Relaxed point defects in Zr4C3N (R-3m)

Each is one defect in a periodic cell, named by the atoms that it adds and removes. Nearby atoms may have rearranged, and its site needn't be the most stable one. Unless it was free, the lattice is the bulk crystal's, which may come from another functional.

One interstitial Ne atom (C24N8NeZr32), relaxed in r2SCAN with the lattice free:
65
Lattice="0 -1.9116 10.8849 6.6514 7.6869 -10.8778 0 15.3738 -21.7555" pbc="T T T"
Zr 5.025 18.257 -25.814
C 4.993 20.19 -24.505
Zr 4.992 16.338 -23.109
Zr 1.682 16.35 -23.066
C 4.987 18.258 -21.77
Zr 3.315 17.291 -20.437
C 3.335 13.436 -18.996
C 4.975 16.335 -18.997
Zr 4.874 18.169 -17.803
Zr 3.308 15.356 -17.702
Ne 0.001 13.442 -16.792
N 4.995 14.399 -16.323
N 1.861 14.555 -16.254
N 3.342 17.318 -16.338
Zr 1.628 10.57 -14.936
Zr 4.957 10.568 -14.934
Zr 3.327 13.495 -14.933
Zr 0.001 13.489 -14.652
C 4.991 12.502 -13.66
C 1.661 12.503 -13.627
C 3.337 15.392 -13.645
Zr 1.662 8.651 -12.232
Zr 4.972 8.663 -12.189
Zr 0.001 11.518 -12.191
Zr 3.33 11.539 -12.224
C 1.667 10.571 -10.892
C 4.989 10.58 -10.884
C 3.327 13.461 -10.878
Zr 0.001 9.618 -9.553
Zr 3.339 9.604 -9.559
Zr 1.655 12.489 -9.541
Zr 4.994 12.499 -9.543
C 0.001 11.527 -8.215
C 3.319 5.749 -8.118
C 0.001 5.768 -8.117
C 1.679 8.648 -8.119
C 5.005 8.66 -8.114
Zr 1.78 10.483 -6.925
Zr 0.001 7.679 -6.823
Zr 3.345 7.669 -6.824
Zr 5.004 10.595 -6.839
N 3.312 9.632 -5.46
N 1.659 6.712 -5.445
N 4.792 6.868 -5.376
N 0.001 9.366 -5.397
Zr 1.697 2.881 -4.056
Zr 3.327 5.808 -4.055
Zr 0.001 5.755 -4.045
C 1.663 4.815 -2.783
C 0.001 7.688 -2.768
C 3.317 7.705 -2.767
Zr 0.001 3.862 -1.35
Zr 3.324 3.852 -1.347
C 0.001 0.004 -0.001
C 1.665 2.893 -0.006
C 0.001 5.775 -0.003
C 3.327 5.774 0
Zr 0.001 1.942 1.322
Zr 1.66 4.813 1.334
Zr 4.999 4.802 1.337
C 1.649 0.973 2.763
Zr 0.001 0.142 3.965
Zr 1.65 2.908 4.039
N 0.001 1.936 5.409
C 0.001 0.023 8.138
